Relaxed structures from a DFT study of these cases:
- a 2-atom Sb cluster on monolayer MoS2
- a single Sb adatom on monolayer MoS2
- a 3-atom Sb cluster on monolayer MoS2
- a 4-atom Sb cluster on monolayer MoS2
- a 5-atom Sb cluster on monolayer MoS2
- a 6-atom Sb cluster on monolayer MoS2

They can include metastable forms and reference structures, such as a clean host or a free molecule. Learned potentials proposed many of the starting structures, and made any amorphous part.

A slab (Mo16S32Sb, net moment 1 μB), relaxed in r2SCAN+rVV10:
49
Lattice="12.6896 0 0 6.3448 10.9895 0 0 0 21.6" pbc="T T F"
S 1.587 0.916 2.005
S 4.759 0.915 2.006
S 7.921 0.923 1.986
S 11.113 0.924 1.991
S 3.172 3.664 2.006
S 6.343 3.662 2
S 9.518 3.663 1.999
S 12.692 3.663 2.002
S 4.76 6.398 1.986
S 7.931 6.411 1.999
S 11.105 6.412 2.002
S 14.274 6.406 1.999
S 6.357 9.162 1.991
S 9.519 9.16 2.002
S 12.685 9.159 1.999
S 15.858 9.156 2.016
Mo 9.51 0.032 3.536
Mo 4.782 8.22 3.536
Mo 3.173 -0.001 3.56
Mo 6.351 0 3.559
Mo 1.586 2.748 3.56
Mo 4.76 2.748 3.56
Mo 7.929 2.745 3.553
Mo 11.105 2.749 3.555
Mo 3.175 5.5 3.559
Mo 6.342 5.494 3.554
Mo 9.517 5.495 3.554
Mo 12.692 5.491 3.558
Mo 7.933 8.243 3.555
Mo 11.101 8.245 3.558
Mo 14.254 8.229 3.56
Mo 19.03 10.987 3.555
S 1.582 0.914 5.114
S 4.762 0.916 5.115
S 7.939 0.915 5.113
S 11.095 0.918 5.109
S 3.174 3.666 5.115
S 6.346 3.664 5.112
S 9.517 3.664 5.11
S 12.688 3.662 5.115
S 4.762 6.418 5.113
S 7.931 6.41 5.11
S 11.101 6.409 5.112
S 14.273 6.406 5.119
S 6.342 9.15 5.109
S 9.515 9.157 5.115
S 12.684 9.157 5.119
S 15.865 9.16 5.098
Sb 15.784 9.112 7.489

A slab (Mo16S32Sb, net moment 3 μB), relaxed in r2SCAN+rVV10:
49
Lattice="12.6896 0 0 6.3448 10.9895 0 0 0 21.6" pbc="T T F"
S 1.585 0.917 1.997
S 4.76 0.917 1.997
S 7.93 0.915 2
S 11.103 0.916 2
S 3.172 3.663 1.997
S 6.345 3.662 1.996
S 9.517 3.665 2.002
S 12.689 3.662 1.997
S 4.758 6.412 1.996
S 7.934 6.412 2
S 11.101 6.41 2.001
S 14.277 6.411 1.996
S 6.347 9.156 2.002
S 9.516 9.156 2.001
S 12.688 9.157 2.001
S 15.861 9.158 2
Mo 6.343 5.494 3.549
Mo 0.001 0 3.556
Mo 3.173 0.003 3.551
Mo 6.344 0 3.556
Mo 9.517 0 3.556
Mo 1.587 2.748 3.554
Mo 4.759 2.748 3.553
Mo 7.931 2.748 3.556
Mo 11.104 2.748 3.556
Mo 3.173 5.495 3.553
Mo 9.517 5.496 3.561
Mo 12.693 5.494 3.55
Mo 4.759 8.241 3.556
Mo 7.932 8.241 3.56
Mo 11.102 8.241 3.559
Mo 14.276 8.241 3.556
S 1.587 0.916 5.111
S 4.757 0.917 5.111
S 7.93 0.916 5.112
S 11.104 0.916 5.112
S 3.173 3.664 5.109
S 6.343 3.664 5.111
S 9.516 3.661 5.115
S 12.691 3.664 5.111
S 4.758 6.409 5.11
S 7.927 6.408 5.114
S 11.107 6.409 5.113
S 14.277 6.409 5.111
S 6.343 9.158 5.115
S 9.517 9.161 5.113
S 12.69 9.158 5.114
S 15.862 9.157 5.112
Sb 9.522 7.348 8.062

A slab (Mo16S32Sb, net moment 1 μB), relaxed in PBEsol:
49
Lattice="12.5632 0 0 6.2816 10.8801 0 0 0 21.3849" pbc="T T F"
S 7.839 0.916 1.945
S 4.713 6.331 1.945
S 1.572 0.908 1.969
S 4.711 0.906 1.97
S 11.004 0.917 1.95
S 3.141 3.627 1.97
S 6.28 3.626 1.965
S 9.422 3.626 1.963
S 12.566 3.627 1.966
S 7.852 6.347 1.963
S 10.995 6.348 1.966
S 14.132 6.339 1.958
S 6.296 9.072 1.951
S 9.424 9.069 1.966
S 12.555 9.069 1.958
S 15.7 9.064 1.969
Mo 6.289 -0.001 3.524
Mo 9.415 0.032 3.494
Mo 4.712 2.721 3.527
Mo 7.85 2.717 3.521
Mo 10.994 2.72 3.522
Mo 14.133 2.721 3.528
Mo 3.144 5.447 3.524
Mo 6.278 5.44 3.521
Mo 9.422 5.44 3.521
Mo 12.566 5.437 3.524
Mo 4.735 8.138 3.494
Mo 14.112 8.147 3.518
Mo 7.853 8.161 3.522
Mo 10.992 8.164 3.524
Mo 9.423 10.879 3.527
Mo 18.84 10.877 3.519
S 15.71 9.07 5.047
S 1.565 0.904 5.082
S 4.716 0.906 5.084
S 7.864 0.9 5.082
S 10.981 0.904 5.076
S 3.143 3.632 5.084
S 6.284 3.628 5.081
S 9.422 3.627 5.079
S 12.561 3.626 5.084
S 7.852 6.346 5.08
S 10.991 6.346 5.081
S 14.133 6.348 5.087
S 4.711 6.36 5.082
S 6.274 9.058 5.076
S 9.42 9.066 5.084
S 12.564 9.066 5.086
Sb 15.613 9.014 7.424

A slab (Mo16S32Sb, net moment 1 μB), relaxed in rev-vdW-DF2:
49
Lattice="12.6803 0 0 6.3402 10.9815 0 0 0 21.5842" pbc="T T F"
S 1.586 0.916 1.992
S 4.755 0.915 1.992
S 7.915 0.923 1.969
S 11.105 0.924 1.975
S 3.17 3.66 1.992
S 6.338 3.659 1.987
S 9.511 3.661 1.985
S 12.683 3.66 1.988
S 4.757 6.393 1.969
S 7.926 6.406 1.985
S 11.097 6.407 1.988
S 14.264 6.401 1.982
S 15.847 9.149 1.999
S 6.352 9.155 1.975
S 9.511 9.154 1.988
S 12.675 9.152 1.982
Mo 9.502 0.033 3.532
Mo 4.78 8.213 3.532
Mo 6.347 -0.001 3.555
Mo 1.584 2.746 3.559
Mo 4.756 2.746 3.559
Mo 7.923 2.743 3.551
Mo 11.097 2.746 3.553
Mo 3.173 5.497 3.555
Mo 6.337 5.49 3.551
Mo 9.51 5.49 3.553
Mo 12.683 5.488 3.555
Mo 7.927 8.237 3.553
Mo 11.094 8.24 3.555
Mo 14.243 8.223 3.555
Mo 9.51 10.98 3.559
Mo 19.016 10.979 3.552
S 1.58 0.912 5.124
S 4.76 0.914 5.126
S 7.933 0.913 5.124
S 11.087 0.916 5.119
S 3.172 3.665 5.126
S 6.343 3.662 5.122
S 9.51 3.66 5.12
S 12.678 3.659 5.125
S 4.757 6.414 5.124
S 7.925 6.405 5.12
S 11.094 6.405 5.122
S 14.263 6.403 5.129
S 6.337 9.143 5.119
S 9.508 9.15 5.125
S 12.676 9.151 5.128
S 15.855 9.154 5.097
Sb 15.772 9.106 7.508

A slab (Mo16S32Sb2), relaxed in r2SCAN+rVV10:
50
Lattice="12.6896 0 0 6.3448 10.9895 0 0 0 21.6" pbc="T T F"
S 1.586 0.916 2
S 4.759 0.916 2.001
S 7.931 0.916 2
S 11.104 0.916 2
S 3.172 3.663 1.999
S 6.345 3.663 1.999
S 9.517 3.663 1.999
S 12.69 3.663 1.999
S 4.759 6.415 2.001
S 7.932 6.41 1.998
S 11.104 6.41 1.999
S 14.275 6.41 1.998
S 6.342 9.157 2.002
S 9.517 9.158 1.999
S 12.69 9.158 1.999
S 15.865 9.157 2.002
Mo 0 0.001 3.555
Mo 3.172 -0.001 3.556
Mo 6.345 -0.001 3.556
Mo 9.517 0.001 3.555
Mo 1.586 2.747 3.556
Mo 4.759 2.748 3.556
Mo 7.931 2.747 3.556
Mo 11.103 2.748 3.555
Mo 6.347 5.495 3.552
Mo 9.518 5.494 3.554
Mo 12.689 5.494 3.554
Mo 15.86 5.495 3.552
Mo 4.758 8.243 3.565
Mo 7.932 8.241 3.553
Mo 11.103 8.242 3.555
Mo 14.275 8.241 3.553
S 1.586 0.916 5.113
S 4.759 0.916 5.111
S 7.931 0.916 5.113
S 11.104 0.918 5.113
S 3.172 3.664 5.111
S 6.345 3.664 5.111
S 9.518 3.664 5.111
S 12.689 3.664 5.111
S 4.759 6.404 5.106
S 7.932 6.409 5.112
S 11.104 6.41 5.11
S 14.275 6.409 5.112
S 6.352 9.162 5.112
S 9.518 9.157 5.111
S 12.689 9.157 5.111
S 15.855 9.162 5.112
Sb 17.451 9.341 8.409
Sb 4.726 6.864 8.631

A slab (Mo16S32Sb2), relaxed in r2SCAN+rVV10:
50
Lattice="12.6896 0 0 6.3448 10.9895 0 0 0 21.6" pbc="T T F"
S 1.586 0.915 2.002
S 4.758 0.915 2.001
S 7.934 0.914 2.001
S 11.101 0.914 2.003
S 3.172 3.662 2.001
S 6.345 3.663 1.999
S 9.518 3.665 1.997
S 12.69 3.663 2
S 4.759 6.41 1.998
S 7.931 6.412 1.999
S 11.104 6.411 1.999
S 14.276 6.411 1.999
S 6.346 9.159 2
S 9.517 9.159 2.001
S 12.689 9.158 1.999
S 15.862 9.161 1.999
Mo 0 -0.001 3.557
Mo 3.172 0 3.557
Mo 1.585 2.747 3.557
Mo 4.759 2.747 3.556
Mo 7.933 2.75 3.551
Mo 11.101 2.749 3.554
Mo 3.172 5.495 3.555
Mo 6.345 5.495 3.554
Mo 9.517 5.496 3.554
Mo 12.689 5.495 3.555
Mo 4.759 8.241 3.552
Mo 7.932 8.242 3.555
Mo 11.103 8.242 3.555
Mo 14.276 8.242 3.553
Mo 12.689 10.988 3.555
Mo 15.862 10.987 3.563
S 1.586 0.916 5.114
S 4.759 0.916 5.113
S 7.926 0.92 5.107
S 11.106 0.919 5.113
S 3.173 3.664 5.111
S 6.346 3.664 5.11
S 9.517 3.665 5.111
S 12.688 3.664 5.111
S 4.759 6.41 5.111
S 7.932 6.411 5.11
S 11.103 6.411 5.111
S 14.276 6.411 5.111
S 15.864 9.149 5.108
S 6.345 9.156 5.113
S 9.517 9.157 5.112
S 12.689 9.158 5.113
Sb 16.888 10.621 8.483
Sb 8.108 0.128 8.578

A slab (Mo16S32Sb2), relaxed in r2SCAN+rVV10:
50
Lattice="12.6896 0 0 6.3448 10.9895 0 0 0 21.6" pbc="T T F"
S 1.586 0.919 2.001
S 4.759 0.916 1.998
S 7.931 0.916 1.999
S 11.103 0.916 2
S 3.169 3.661 2.001
S 6.345 3.663 2
S 9.518 3.663 2.001
S 12.693 3.661 2.003
S 4.759 6.411 1.999
S 7.931 6.41 2.001
S 11.104 6.41 2
S 14.275 6.412 1.997
S 6.345 9.158 1.999
S 9.517 9.158 1.999
S 12.69 9.159 1.999
S 15.862 9.158 1.999
Mo -0.001 -0.001 3.554
Mo 3.173 0 3.554
Mo 6.345 0 3.555
Mo 9.516 0 3.554
Mo 1.586 2.746 3.565
Mo 4.76 2.746 3.554
Mo 7.931 2.747 3.556
Mo 11.103 2.747 3.556
Mo 6.344 5.495 3.556
Mo 9.518 5.495 3.556
Mo 12.691 5.496 3.554
Mo 15.861 5.497 3.552
Mo 4.758 8.243 3.554
Mo 7.931 8.243 3.555
Mo 11.104 8.242 3.555
Mo 14.276 8.243 3.554
S 1.585 0.907 5.11
S 4.76 0.916 5.113
S 7.931 0.915 5.111
S 11.102 0.914 5.113
S 3.178 3.667 5.106
S 6.345 3.663 5.112
S 9.517 3.663 5.113
S 12.685 3.667 5.114
S 4.758 6.411 5.111
S 7.931 6.411 5.111
S 11.104 6.412 5.111
S 14.277 6.413 5.111
S 6.344 9.157 5.112
S 9.518 9.158 5.111
S 12.691 9.158 5.11
S 15.861 9.158 5.11
Sb 13.327 2.181 8.414
Sb 2.891 3.209 8.636

A slab (Mo16S32Sb2), relaxed in r2SCAN+rVV10:
50
Lattice="12.6896 0 0 6.3448 10.9895 0 0 0 21.6" pbc="T T F"
S 1.586 0.917 2
S 4.759 0.916 2
S 7.931 0.915 2
S 11.103 0.915 2
S 3.172 3.663 2
S 6.344 3.663 1.999
S 9.518 3.663 1.999
S 12.691 3.662 1.999
S 4.759 6.41 1.999
S 7.93 6.411 1.999
S 11.104 6.411 1.998
S 14.276 6.412 2
S 6.345 9.158 1.999
S 9.517 9.159 1.999
S 12.69 9.159 2
S 15.862 9.158 2.001
Mo 0 0 3.556
Mo 3.172 0 3.556
Mo 6.345 0 3.557
Mo 9.517 0 3.557
Mo 1.586 2.747 3.557
Mo 4.758 2.747 3.556
Mo 7.93 2.748 3.554
Mo 11.104 2.747 3.554
Mo 3.172 5.495 3.555
Mo 6.344 5.494 3.555
Mo 9.518 5.495 3.554
Mo 12.69 5.494 3.554
Mo 4.759 8.242 3.556
Mo 7.932 8.244 3.554
Mo 11.103 8.243 3.554
Mo 14.276 8.242 3.557
S 1.586 0.915 5.112
S 4.758 0.916 5.112
S 7.931 0.917 5.112
S 11.104 0.916 5.112
S 3.173 3.664 5.112
S 6.345 3.662 5.113
S 9.517 3.662 5.11
S 12.69 3.664 5.112
S 4.758 6.411 5.112
S 7.931 6.411 5.103
S 11.105 6.412 5.11
S 14.276 6.41 5.112
S 6.345 9.158 5.112
S 9.518 9.158 5.113
S 12.688 9.158 5.112
S 15.863 9.158 5.112
Sb 9.06 5.744 8.325
Sb 7.297 6.755 9.754

A slab (Mo16S32Sb2), relaxed in PBEsol:
50
Lattice="12.5632 0 0 6.2816 10.8801 0 0 0 21.3849" pbc="T T F"
S 1.568 0.905 1.96
S 4.711 0.907 1.96
S 7.854 0.905 1.96
S 10.993 0.905 1.962
S 3.141 3.629 1.96
S 6.282 3.629 1.96
S 9.423 3.625 1.956
S 12.563 3.625 1.956
S 7.85 6.348 1.959
S 10.993 6.348 1.955
S 14.135 6.349 1.959
S 4.711 6.358 1.972
S 6.272 9.062 1.972
S 9.419 9.066 1.96
S 12.566 9.066 1.96
S 15.713 9.062 1.972
Mo 0 0.001 3.522
Mo 3.14 -0.001 3.518
Mo 6.282 -0.001 3.518
Mo 9.423 0.002 3.522
Mo 1.569 2.72 3.517
Mo 4.711 2.721 3.518
Mo 7.853 2.72 3.517
Mo 10.993 2.722 3.516
Mo 6.285 5.441 3.519
Mo 9.424 5.439 3.513
Mo 12.562 5.439 3.514
Mo 15.701 5.441 3.519
Mo 4.711 8.162 3.547
Mo 7.853 8.158 3.52
Mo 10.993 8.159 3.516
Mo 14.133 8.158 3.52
S 1.573 0.909 5.079
S 4.711 0.906 5.075
S 7.849 0.909 5.078
S 10.993 0.912 5.082
S 3.139 3.625 5.077
S 6.283 3.625 5.077
S 9.424 3.628 5.074
S 12.562 3.629 5.074
S 4.711 6.332 5.083
S 7.859 6.342 5.079
S 10.993 6.344 5.073
S 14.127 6.342 5.079
S 6.293 9.076 5.09
S 9.426 9.066 5.077
S 12.56 9.066 5.077
S 15.692 9.077 5.089
Sb 17.279 9.296 8.092
Sb 4.686 6.815 8.397

A slab (Mo16S32Sb2), relaxed in rev-vdW-DF2:
50
Lattice="12.6803 0 0 6.3402 10.9815 0 0 0 21.5842" pbc="T T F"
S 1.585 0.915 1.985
S 4.755 0.915 1.986
S 7.926 0.915 1.985
S 11.095 0.916 1.985
S 3.17 3.66 1.985
S 6.341 3.66 1.985
S 9.51 3.66 1.984
S 12.68 3.66 1.984
S 4.755 6.411 1.988
S 7.926 6.405 1.983
S 11.095 6.405 1.983
S 14.264 6.405 1.983
S 6.337 9.15 1.987
S 15.854 9.15 1.987
S 9.51 9.152 1.984
S 12.681 9.152 1.984
Mo 14.265 8.235 3.55
Mo 0 0.001 3.552
Mo 3.17 -0.001 3.553
Mo 6.341 -0.001 3.553
Mo 9.51 0.001 3.552
Mo 1.584 2.745 3.553
Mo 4.755 2.746 3.553
Mo 7.926 2.745 3.553
Mo 11.095 2.747 3.552
Mo 6.343 5.491 3.551
Mo 9.511 5.49 3.552
Mo 12.679 5.49 3.552
Mo 15.848 5.491 3.551
Mo 4.755 8.238 3.564
Mo 7.926 8.234 3.55
Mo 11.095 8.235 3.551
S 1.585 0.915 5.122
S 4.755 0.915 5.12
S 7.925 0.915 5.122
S 11.095 0.917 5.122
S 3.17 3.661 5.121
S 6.34 3.661 5.121
S 9.511 3.661 5.121
S 12.68 3.661 5.121
S 4.755 6.4 5.117
S 7.928 6.405 5.122
S 11.095 6.405 5.12
S 14.263 6.405 5.122
S 9.511 9.15 5.12
S 12.68 9.15 5.12
S 6.348 9.156 5.122
S 15.843 9.156 5.122
Sb 17.438 9.347 8.329
Sb 4.724 6.844 8.564

A slab (Mo16S32Sb2), relaxed in PBEsol:
50
Lattice="12.5632 0 0 6.2816 10.8801 0 0 0 21.3849" pbc="T T F"
S 1.57 0.906 1.96
S 4.712 0.907 1.96
S 7.852 0.908 1.962
S 10.993 0.907 1.961
S 3.141 3.627 1.96
S 6.282 3.626 1.961
S 9.422 3.628 1.964
S 12.563 3.627 1.961
S 4.711 6.347 1.961
S 7.853 6.346 1.962
S 10.992 6.346 1.964
S 14.133 6.346 1.961
S 6.281 9.067 1.961
S 9.423 9.067 1.961
S 12.562 9.066 1.962
S 15.705 9.066 1.962
Mo 0 0 3.52
Mo 3.141 0.001 3.519
Mo 6.281 0 3.52
Mo 9.423 0 3.52
Mo 1.571 2.72 3.518
Mo 4.71 2.719 3.519
Mo 7.851 2.721 3.521
Mo 10.994 2.72 3.52
Mo 3.141 5.44 3.52
Mo 6.28 5.438 3.519
Mo 9.423 5.439 3.524
Mo 12.564 5.439 3.52
Mo 4.712 8.16 3.521
Mo 7.853 8.162 3.519
Mo 10.992 8.16 3.521
Mo 14.133 8.16 3.52
S 1.571 0.907 5.077
S 4.711 0.907 5.078
S 7.852 0.906 5.079
S 10.993 0.907 5.078
S 3.14 3.626 5.077
S 6.279 3.625 5.08
S 9.423 3.625 5.082
S 12.565 3.626 5.078
S 4.71 6.346 5.08
S 7.851 6.347 5.072
S 10.995 6.347 5.082
S 14.134 6.347 5.078
S 6.282 9.068 5.08
S 9.423 9.069 5.079
S 12.564 9.067 5.078
S 15.704 9.067 5.078
Sb 8.84 5.769 8.17
Sb 7.098 6.761 9.654

A slab (Mo16S32Sb2), relaxed in rev-vdW-DF2:
50
Lattice="12.6803 0 0 6.3402 10.9815 0 0 0 21.5842" pbc="T T F"
S 1.586 0.915 1.986
S 4.755 0.915 1.987
S 7.925 0.915 1.987
S 11.096 0.915 1.985
S 3.17 3.66 1.986
S 6.339 3.659 1.984
S 9.511 3.659 1.983
S 12.681 3.66 1.986
S 4.754 6.406 1.985
S 7.925 6.406 1.979
S 11.097 6.407 1.983
S 14.266 6.406 1.985
S 6.339 9.152 1.985
S 9.511 9.153 1.985
S 12.68 9.152 1.987
S 15.851 9.151 1.987
Mo 6.339 5.489 3.55
Mo 9.513 5.49 3.547
Mo 7.926 8.238 3.55
Mo 0 0.001 3.553
Mo 3.17 0.001 3.554
Mo 6.34 0 3.555
Mo 9.511 0.001 3.554
Mo 1.585 2.745 3.554
Mo 4.755 2.745 3.554
Mo 7.925 2.746 3.553
Mo 11.096 2.745 3.553
Mo 3.17 5.49 3.553
Mo 12.681 5.49 3.553
Mo 4.756 8.236 3.554
Mo 11.094 8.236 3.553
Mo 14.265 8.236 3.554
S 1.585 0.915 5.122
S 4.754 0.916 5.123
S 7.925 0.916 5.122
S 11.096 0.915 5.122
S 3.17 3.661 5.122
S 6.34 3.661 5.123
S 9.511 3.661 5.121
S 12.681 3.66 5.122
S 4.754 6.406 5.123
S 7.929 6.404 5.101
S 11.095 6.405 5.121
S 14.265 6.405 5.122
S 6.34 9.152 5.123
S 9.51 9.152 5.124
S 12.679 9.151 5.122
S 15.85 9.152 5.12
Sb 8.655 6.037 8.315
Sb 6.648 7.211 9.262

A slab (Mo16S32Sb3, net moment 1 μB), relaxed in r2SCAN+rVV10:
51
Lattice="12.6896 0 0 6.3448 10.9895 0 0 0 21.6" pbc="T T F"
S 1.585 0.917 2.006
S 4.756 0.917 2.001
S 7.932 0.916 1.997
S 11.106 0.917 2.002
S 3.17 3.664 2.005
S 6.346 3.659 1.996
S 9.521 3.663 2
S 12.692 3.662 2.004
S 4.756 6.411 2.004
S 7.935 6.412 1.998
S 11.105 6.409 2
S 14.276 6.407 1.998
S 6.344 9.16 2.003
S 9.515 9.159 2.003
S 12.688 9.159 1.996
S 15.865 9.161 1.992
Mo 6.355 5.487 3.548
Mo 14.28 8.242 3.544
Mo 3.171 0 3.559
Mo 6.344 0.001 3.553
Mo 9.517 0 3.552
Mo 12.688 0 3.56
Mo 4.758 2.748 3.556
Mo 7.932 2.746 3.552
Mo 11.103 2.748 3.557
Mo 14.274 2.747 3.562
Mo 9.518 5.494 3.555
Mo 12.69 5.494 3.556
Mo 15.852 5.491 3.561
Mo 7.928 8.241 3.557
Mo 11.102 8.241 3.555
Mo 17.443 8.253 3.555
S 1.586 0.915 5.115
S 4.761 0.916 5.111
S 7.931 0.915 5.109
S 11.1 0.917 5.114
S 3.172 3.661 5.122
S 6.35 3.659 5.11
S 9.518 3.662 5.11
S 12.688 3.665 5.117
S 4.768 6.405 5.086
S 7.934 6.408 5.111
S 11.104 6.412 5.112
S 14.27 6.418 5.113
S 6.342 9.159 5.119
S 9.517 9.156 5.111
S 12.693 9.158 5.106
S 15.855 9.162 5.11
Sb 5.085 6.045 8.003
Sb 15.127 5.912 8.555
Sb 16.485 8.38 8.594

A slab (Mo16S32Sb3, net moment 1 μB), relaxed in r2SCAN+rVV10:
51
Lattice="12.6896 0 0 6.3448 10.9895 0 0 0 21.6" pbc="T T F"
S 1.586 0.916 2.003
S 4.757 0.914 1.997
S 7.933 0.915 1.998
S 11.104 0.915 2.001
S 3.172 3.661 1.993
S 6.346 3.664 1.997
S 9.517 3.663 1.997
S 12.691 3.667 2.005
S 4.76 6.412 1.997
S 7.93 6.412 1.999
S 11.106 6.411 2.001
S 14.272 6.409 2
S 6.345 9.159 2.004
S 9.517 9.157 2.002
S 12.688 9.157 1.996
S 15.864 9.159 1.999
Mo 4.76 2.747 3.55
Mo 3.175 5.49 3.548
Mo 0 0.001 3.559
Mo 3.174 0 3.557
Mo 6.345 0.001 3.551
Mo 9.518 0 3.556
Mo 1.591 2.749 3.556
Mo 7.931 2.747 3.553
Mo 11.1 2.746 3.554
Mo 6.344 5.494 3.554
Mo 9.516 5.495 3.552
Mo 12.687 5.498 3.565
Mo 7.931 8.242 3.558
Mo 11.105 8.242 3.557
Mo 14.275 8.246 3.552
Mo 17.446 8.242 3.557
S 1.589 0.917 5.115
S 4.761 0.917 5.11
S 7.93 0.916 5.11
S 11.102 0.916 5.114
S 3.178 3.665 5.109
S 6.344 3.662 5.109
S 9.515 3.663 5.112
S 12.687 3.657 5.11
S 4.755 6.407 5.112
S 7.93 6.408 5.112
S 11.096 6.414 5.114
S 14.283 6.415 5.11
S 6.344 9.157 5.113
S 9.518 9.158 5.115
S 12.692 9.16 5.112
S 15.86 9.158 5.114
Sb 12.9 7.114 8.297
Sb 15.036 5.242 8.373
Sb 12.438 4.455 8.483

A slab (Mo16S32Sb3, net moment 1 μB), relaxed in r2SCAN+rVV10:
51
Lattice="12.6896 0 0 6.3448 10.9895 0 0 0 21.6" pbc="T T F"
S 1.586 0.916 1.997
S 4.759 0.914 1.999
S 7.929 0.915 1.999
S 11.103 0.916 1.996
S 3.172 3.666 1.998
S 6.346 3.665 1.998
S 9.518 3.666 1.999
S 12.691 3.665 1.995
S 4.76 6.41 2.003
S 7.932 6.408 2
S 11.102 6.409 2.005
S 14.276 6.411 2.004
S 6.343 9.158 1.999
S 9.517 9.159 1.997
S 12.691 9.158 2.001
S 15.861 9.155 2.003
Mo 11.108 2.747 3.549
Mo 0 0.001 3.553
Mo 3.172 0.001 3.554
Mo 6.345 0 3.556
Mo 9.517 0.001 3.554
Mo 1.587 2.747 3.552
Mo 4.758 2.747 3.55
Mo 7.929 2.746 3.552
Mo 3.173 5.494 3.559
Mo 6.346 5.494 3.559
Mo 9.513 5.495 3.563
Mo 12.691 5.49 3.557
Mo 4.759 8.242 3.558
Mo 7.931 8.243 3.551
Mo 11.102 8.247 3.553
Mo 14.275 8.242 3.56
S 1.586 0.917 5.109
S 4.757 0.918 5.109
S 7.931 0.916 5.112
S 11.103 0.919 5.111
S 3.173 3.66 5.11
S 6.344 3.659 5.112
S 9.518 3.654 5.109
S 12.69 3.658 5.111
S 4.76 6.41 5.116
S 7.927 6.414 5.114
S 11.107 6.417 5.108
S 14.277 6.408 5.115
S 6.346 9.16 5.11
S 9.516 9.16 5.111
S 12.688 9.16 5.114
S 15.863 9.161 5.112
Sb 10.589 3.425 8.329
Sb 8.108 4.806 8.29
Sb 10.462 6.134 8.468

A slab (Mo16S32Sb3, net moment 1 μB), relaxed in r2SCAN+rVV10:
51
Lattice="12.6896 0 0 6.3448 10.9895 0 0 0 21.6" pbc="T T F"
S 1.59 0.918 1.996
S 4.76 0.918 1.996
S 7.926 0.915 1.992
S 11.106 0.915 2.008
S 3.174 3.664 2.004
S 6.346 3.665 2.003
S 9.513 3.666 1.999
S 12.694 3.669 1.995
S 4.758 6.411 2.002
S 7.932 6.41 2.003
S 11.104 6.411 2.003
S 14.277 6.412 2.004
S 6.347 9.154 1.995
S 9.518 9.156 1.998
S 12.691 9.156 1.999
S 15.862 9.153 1.998
Mo 11.108 2.764 3.55
Mo 9.518 10.988 3.549
Mo 15.849 10.98 3.545
Mo 6.344 0 3.553
Mo 4.761 2.748 3.558
Mo 7.925 2.743 3.557
Mo 14.272 2.747 3.555
Mo 3.172 5.496 3.559
Mo 6.343 5.497 3.556
Mo 9.516 5.496 3.557
Mo 12.691 5.495 3.557
Mo 4.761 8.242 3.557
Mo 7.93 8.241 3.555
Mo 11.103 8.243 3.556
Mo 14.274 8.242 3.558
Mo 6.359 10.977 3.553
S 1.594 0.913 5.109
S 4.761 0.913 5.108
S 7.914 0.918 5.114
S 11.1 0.914 5.089
S 3.171 3.662 5.112
S 6.346 3.665 5.118
S 9.521 3.665 5.114
S 12.689 3.665 5.115
S 4.758 6.412 5.116
S 7.931 6.411 5.112
S 11.104 6.413 5.113
S 14.276 6.411 5.113
S 6.347 9.155 5.114
S 9.518 9.159 5.11
S 12.69 9.161 5.116
S 15.861 9.157 5.115
Sb 11.553 0.902 7.597
Sb 6.884 0.917 7.856
Sb 9.26 0.998 8.996

A slab (Mo16S32Sb3, net moment 1 μB), relaxed in r2SCAN+rVV10:
51
Lattice="12.6896 0 0 6.3448 10.9895 0 0 0 21.6" pbc="T T F"
S 1.591 0.913 2.002
S 4.759 0.916 1.996
S 7.931 0.916 1.996
S 11.098 0.913 2.002
S 3.17 3.665 1.996
S 6.345 3.664 1.999
S 9.519 3.664 1.996
S 12.689 3.661 2.002
S 4.759 6.412 1.998
S 7.931 6.413 1.999
S 11.103 6.41 2
S 14.275 6.41 2
S 6.345 9.16 1.999
S 9.516 9.156 1.997
S 12.689 9.155 1.995
S 15.863 9.156 1.996
Mo 12.69 10.985 3.549
Mo 0 0.001 3.55
Mo 1.594 2.749 3.557
Mo 4.756 2.75 3.553
Mo 7.934 2.749 3.553
Mo 11.096 2.748 3.557
Mo 3.175 5.497 3.555
Mo 6.345 5.497 3.555
Mo 9.515 5.496 3.555
Mo 12.69 5.497 3.556
Mo 7.935 8.241 3.557
Mo 11.104 8.243 3.554
Mo 14.275 8.242 3.554
Mo 17.444 8.241 3.556
Mo 9.524 10.984 3.557
Mo 15.855 10.983 3.558
S 1.602 0.921 5.119
S 4.764 0.915 5.107
S 7.925 0.914 5.107
S 11.088 0.918 5.118
S 3.174 3.666 5.116
S 6.345 3.663 5.109
S 9.515 3.665 5.116
S 12.69 3.668 5.117
S 4.76 6.411 5.113
S 7.93 6.41 5.113
S 11.102 6.412 5.111
S 14.277 6.412 5.111
S 6.344 9.158 5.111
S 9.518 9.153 5.116
S 12.69 9.157 5.111
S 15.861 9.152 5.115
Sb 2.32 0.922 7.671
Sb 10.377 0.888 7.67
Sb 12.693 0.977 8.964

A slab (Mo16S32Sb3, net moment 1 μB), relaxed in PBEsol:
51
Lattice="12.5632 0 0 6.2816 10.8801 0 0 0 21.3849" pbc="T T F"
S 1.57 0.907 1.956
S 4.712 0.908 1.957
S 7.852 0.906 1.957
S 10.992 0.906 1.956
S 3.143 3.628 1.958
S 6.282 3.63 1.959
S 9.423 3.636 1.963
S 12.566 3.631 1.955
S 4.713 6.345 1.964
S 7.856 6.342 1.965
S 10.988 6.341 1.975
S 14.131 6.343 1.966
S 6.282 9.066 1.96
S 9.422 9.066 1.959
S 12.563 9.065 1.959
S 15.703 9.065 1.963
Mo 0.001 0.003 3.516
Mo 3.141 0.002 3.515
Mo 6.281 0 3.516
Mo 9.421 0.003 3.518
Mo 1.572 2.719 3.514
Mo 4.712 2.721 3.517
Mo 7.849 2.719 3.513
Mo 10.999 2.722 3.511
Mo 3.142 5.438 3.522
Mo 6.284 5.438 3.524
Mo 9.414 5.44 3.539
Mo 12.566 5.431 3.527
Mo 4.713 8.16 3.521
Mo 7.852 8.16 3.517
Mo 10.992 8.168 3.519
Mo 14.132 8.159 3.522
S 1.572 0.908 5.075
S 4.711 0.907 5.074
S 7.849 0.906 5.076
S 10.993 0.913 5.077
S 3.141 3.622 5.077
S 6.284 3.624 5.085
S 9.426 3.609 5.085
S 12.562 3.614 5.084
S 4.711 6.346 5.082
S 7.839 6.349 5.091
S 14.138 6.345 5.083
S 10.997 6.357 5.079
S 6.282 9.071 5.077
S 9.421 9.074 5.08
S 12.564 9.072 5.08
S 15.705 9.069 5.077
Sb 10.601 3.516 8.067
Sb 8.166 4.929 8.122
Sb 10.533 6.24 8.114
